Crystal record: NbTaCo (Imma)

NbTaCo was derived from NbV2 (Fd-3m; itself a constructed crystal) by replacing 50% of the V by Ta in an ordered pattern, then replacing V by Co.

Method
r2SCAN: meta-GGA DFT, gave the structure
HSE06: hybrid DFT, relaxed for itself
PBEsol: plane-wave DFT, relaxed for itself
MACE-MPA-0: machine-learned potential, relaxed for itself

Computing times, on virtual CPUs of a shared Intel Xeon server
Method | k-points | One run
r2SCAN | 9×9×9 | 3.1 min on 1 CPU
PBEsol | 9×9×9 | 1.8 min on 1 CPU
r2SCAN+rVV10 | 9×9×9 | 1.9 min on 1 CPU
HSE06 | 7×7×7 | 2.8 min on 4 CPUs
MACE-MPA-0 | n/a | under 1 s on 1 CPU
One run is the wall time to compute the 6-atom cell from scratch, at fixed geometry with those k-points, plus any analysis of its bands, orbitals and charges, which differs between methods.

The properties listed below are for a state with no moment on Co. HSE06 tends to make a metal's bands too wide and its moments too large, so a GGA is often nearer to measurement. The density of states is a broadened average over interpolated bands, and can be 20% or more from the value at the Fermi level itself. A review of the runs doubts the density of states, highest phonon at Γ and formation energy from r2SCAN, r2SCAN+rVV10 and HSE06, as a missing or small moment may come from starting with too little spin, or none.

Structure
The crystal is orthorhombic (Imma). Its primitive cell in POSCAR format:
NbTaCo
1.0
0 0 5.313
-2.5573 -3.4446 2.6565
2.5573 -3.4446 2.6565
Ta Co Nb
2 2 2
Direct
0.125 0.125 0.125
0.625 0.125 0.125
0.125 0.125 0.625
0.125 0.625 0.125
0.752 0.748 0.748
0.498 0.502 0.502

Stability
At 0 K, r2SCAN finds it unstable, with imaginary vibration at the zone centre (down to 45i cm⁻¹). In r2SCAN it is unstable against its elements.

Properties
Property | r2SCAN | HSE06 | PBEsol | MACE-MPA-0
Formation energy (eV/atom) | 0.025 | 0.154 | −0.054 | −0.085
Volume per atom (Å³) | 15.60 | 15.53 | 15.32 | 15.85
Bulk modulus (GPa) | n/a | n/a | 219 | 203
Density of states at E_F (states/eV per atom) | 1.14 | 0.63 | 1.24 | n/a
Shear modulus (GPa) | n/a | n/a | 76 | 74
Debye temperature from elasticity (K) | n/a | n/a | 338 | 336
Highest phonon at Γ (cm⁻¹) | 297 | 307 | 302 | 226

It has no band gap in r2SCAN, and the states at the Fermi level are mainly Nb d and Co d. It has none in HSE06 either.